Relaxed point defects in BaFe2P2O9 (Pnma)

Each is one defect in a periodic cell, named by the atoms that it adds and removes. Nearby atoms may have rearranged, and its site needn't be the most stable one. Unless it was free, the lattice is the bulk crystal's, which may come from another functional.

One O vacancy (Ba8Fe16O71P16), relaxed in r2SCAN+U:
111
Lattice="0 6.4757 -7.925 0 -6.4757 -7.925 -14.7653 0 -15.85" pbc="T T T"
Fe -13.085 1.583 -26.971
O -13.242 -0.424 -26.644
P -14.136 -1.659 -26.449
O -11.085 1.502 -25.718
O -14.587 -1.768 -24.967
O -14.75 4.955 -24.858
O -13.986 -4.914 -24.636
O -11.272 -2.026 -24.482
P -12.004 -1.68 -23.204
O -12.841 -0.384 -23.234
O -12.942 3.702 -23.214
Ba -11.284 1.68 -23.039
O -12.958 -2.841 -22.794
O -8.88 0.419 -22.69
O -14.761 1.738 -22.542
Fe -8.88 -1.594 -22.412
O -10.896 -1.496 -22.094
O -7.608 1.726 -21.007
O -8.174 -1.695 -20.699
O -5.775 -0.454 -20.749
O -10.775 2.038 -20.528
O -11.252 -4.626 -20.187
O -14.335 1.655 -20.099
Fe -7.437 0.004 -19.74
Fe -7.44 3.274 -19.665
Fe -7.422 -3.2 -19.564
Ba -11.023 -1.633 -19.25
O -9.333 0.36 -19.226
P -10.142 1.675 -19.21
Ba -10.897 4.793 -19.245
P -10.221 -4.814 -19.047
O -9.284 -3.586 -18.953
O -13.239 3.585 -18.779
O -13.395 -0.422 -18.745
O -6.662 1.509 -18.708
O -9.19 2.801 -18.735
O -13.337 -2.888 -18.534
Fe -13.34 1.603 -18.475
P -14.23 -1.66 -18.407
O -7.26 -1.538 -18.319
O -11.318 1.496 -18.19
Fe -5.833 1.64 -17.056
O -5.74 3.629 -17.131
P -6.467 -1.55 -16.959
O -5.487 -0.358 -16.987
O -5.6 -2.812 -16.934
O -11.347 -1.235 -16.601
O -3.971 1.839 -16.331
O -1.968 0.299 -16.148
O -7.552 4.844 -15.858
O -7.437 -1.444 -15.812
Fe -0.045 0.106 -15.559
Ba -11.273 1.657 -15.474
O -6.694 -4.865 -15.397
O -6.862 1.593 -15.433
P -12.034 -1.509 -15.283
O -8.853 -3.596 -14.942
O -12.936 -0.322 -14.854
O -8.97 2.853 -14.713
P -7.981 -4.818 -14.6
O -8.984 0.403 -14.645
Fe -8.859 -1.637 -14.521
P -8.077 1.63 -14.501
O -0.708 -1.45 -14.432
O -4.691 4.281 -14.411
O -10.898 -1.72 -14.221
O -3.838 -1.569 -13.749
Ba -4.432 1.562 -13.712
O -1.647 -3.638 -13.084
O -7.462 1.666 -13.064
O -2.084 2.87 -12.968
P -4.901 4.76 -13
Fe -1.869 -1.571 -12.906
O -2.058 0.428 -12.944
P -1.13 1.654 -12.947
Ba -4.015 -4.927 -12.768
O -8.172 -1.694 -12.806
O -5.598 -2.834 -12.37
P -4.646 -1.621 -12.431
O -3.507 5.171 -12.407
O -5.522 -0.355 -12.266
O -5.487 3.611 -12.138
O -0.161 1.677 -11.809
Fe -7.412 0.065 -11.683
O -0.615 -1.612 -11.458
O -3.524 -1.766 -11.388
O -9.334 0.419 -11.357
O -6.805 1.628 -10.617
O -2.821 -5.45 -10.454
O -7.411 -1.508 -10.427
O -3.693 1.824 -9.656
Ba -3.152 4.747 -9.747
P -6.593 -1.58 -9.089
O -5.634 -0.382 -9.055
Fe -5.665 1.638 -9.13
P -2.581 -5.007 -9.031
O -1.699 -3.762 -8.851
O -1.61 0.523 -8.876
Ba -3.252 -1.632 -8.719
P -2.651 1.599 -8.514
O -1.878 2.945 -8.326
Fe -0.021 -3.267 -7.785
Fe -0.045 -0.161 -7.791
Fe -0.177 3.564 -7.513
O -3.469 1.155 -7.318
O -0.925 -1.825 -6.814
O -0.332 -4.803 -6.395
P -0.678 1.649 -5.27
O -1.498 0.362 -5.21
Fe -1.634 -1.625 -5.122
O -0.738 -1.751 -3.411
